Relaxed structures: Pm-3m BaMoO3(100) on Im-3m Fe(100)

1 cell of BaMoO3(100) on 2 of Fe(100), with [001] along [01-1]; the film is strained by +0.2% and +0.2% in the plane and +0.1% along its normal. The learned potential PET-MAD placed the film on the substrate, for up to three pairs of terminations. DFT then relaxed up to 6 Å on each side of the interface, with the rest of the substrate held and the rest of the film rigid, and the same atoms of each slab alone.

The interface (3 Ba, 18 Fe, 3 Mo and 9 O atoms), relaxed in r2SCAN+rVV10:
33
Lattice="2.855 2.855 0 -2.855 2.855 0 0 0 38.4" pbc="T T F"
Fe 0 0 7.566
Fe 0 2.855 7.566
Fe -1.427 1.427 8.993
Fe 1.427 1.427 8.993
Fe 0 0 10.421
Fe 0 2.855 10.421
Fe -1.427 1.427 11.848
Fe 1.427 1.427 11.848
Fe 0 0 13.276
Fe 0 2.855 13.276
Fe -1.427 1.427 14.691
Fe -1.427 4.282 14.682
Fe -2.854 2.854 16.123
Fe 0.001 2.854 16.123
Fe -1.426 4.28 17.517
Fe 1.429 4.28 17.542
Fe 0.002 2.851 18.942
Fe 0.002 5.706 18.942
Mo 1.43 4.277 20.74
O 0.003 2.85 20.852
O 0.003 5.705 20.852
Ba -1.424 4.276 22.771
O 1.431 4.276 22.821
O 0.004 2.848 24.841
Mo 1.431 4.276 24.831
O 0.004 5.703 24.841
O -1.422 1.422 26.862
Ba -1.426 4.274 26.857
O 0.005 2.847 28.912
Mo 1.431 4.275 28.894
O 0.005 5.702 28.91
Ba -1.421 4.276 30.816
O 1.431 4.272 30.901

The strained slab of Pm-3m BaMoO3(100) alone (3 Ba, 3 Mo and 9 O atoms), relaxed in r2SCAN+rVV10:
15
Lattice="2.855 2.855 0 -2.855 2.855 0 0 0 24" pbc="T T F"
O 0.007 2.844 6.991
O 0.006 5.697 6.991
Mo 1.433 4.269 7.059
Ba -1.422 4.27 8.894
O 1.434 4.27 9.018
O 0.007 2.842 11.011
Mo 1.434 4.27 11.02
O 0.006 5.697 11.011
Ba -1.424 4.268 12.989
O 1.435 4.271 12.995
O 0.007 2.841 15.045
Mo 1.433 4.269 15.026
O 0.007 5.697 15.043
Ba -1.419 4.27 16.948
O 1.433 4.266 17.033
